Relaxed surfaces of TaS2ZrC2LiTi (R3m)

Miller indices refer to the conventional cell with roughly a = 3.3 Å, c = 34.2 Å. A slab's termination, or an adsorbate's site, needn't be the most stable one. Unless it was free, the lattice is the bulk crystal's, which may come from another functional.

A (0001) slab (4 C, 2 Li, 4 S, 2 Ta, 2 Ti and 2 Zr atoms), relaxed in r2SCAN with the first 6 atoms held:
16
Lattice="3.3147 0 0 0 5.7413 0 0 0 26.4296" pbc="T T F"
C 0 0 12.12
C 1.657 2.871 12.12
Ta 1.657 0.957 13.38
Ta 0 3.828 13.38
C 0 1.914 14.633
C 1.657 4.784 14.633
Li 0 5.704 8.047
S 1.657 1.006 9.123
S 0 3.779 9.15
Zr 0 1.92 10.886
Zr 1.657 4.777 10.86
Ti 1.657 2.886 15.732
Ti 0 5.728 15.705
S 1.657 0.915 17.293
S 0 3.872 17.278
Li 0 1.944 18.401

A (0001) slab (2 C, 1 Li, 2 S, 1 Ta, 1 Ti and 1 Zr atoms), relaxed in r2SCAN with the first 4 atoms held:
8
Lattice="3.3147 0 0 -1.6574 2.8706 0 0 0 24.7882" pbc="T T F"
C 0 1.914 10.479
Ta 0 0 11.738
C 1.657 0.957 12.991
Ti 0 1.914 14.076
S 0 0 7.513
Zr 1.657 0.957 9.142
S 0 0 15.71
Li 1.657 0.957 16.919

A (01-18) slab (10 C, 5 Li, 10 S, 5 Ta, 5 Ti and 5 Zr atoms), relaxed in r2SCAN with the first 8 atoms held:
40
Lattice="3.3147 0 0 0 13.7563 0 0 0 25.0244" pbc="T T F"
Ti 0 3.965 12.27
S 1.657 5.799 12.347
C 1.657 2.531 12.462
Li 0 7.699 12.468
Ta 0 0.958 12.56
S 1.657 9.595 12.586
C 1.657 13.135 12.654
Zr 0 11.565 12.754
S 1.657 8.798 7.222
Li 0 10.858 7.5
S 1.657 12.935 7.529
C 1.657 5.636 7.825
Ti 0 7.062 7.756
C 1.657 2.617 7.898
Zr 0 1.087 7.974
Ta 0 4.126 8.065
Li 1.657 9.313 9.752
Ti 1.657 5.545 10.03
S 0 7.432 10.027
C 0 4.105 10.143
S 0 11.197 10.089
C 0 0.96 10.217
Ta 1.657 2.542 10.24
Zr 1.657 13.152 10.324
Ti 1.657 2.425 14.638
C 0 0.977 14.813
S 0 4.239 14.809
Ta 1.657 13.131 14.853
C 0 11.563 15.003
Zr 1.657 9.968 15.092
S 0 7.966 15.169
Li 1.657 6.096 15.343
Ti 0 0.824 16.877
Ta 0 11.637 17.083
C 1.657 13.165 17.12
S 1.657 2.573 17.297
C 1.657 10.086 17.439
Li 0 4.59 17.605
Zr 0 8.51 17.598
S 1.657 6.59 18.057
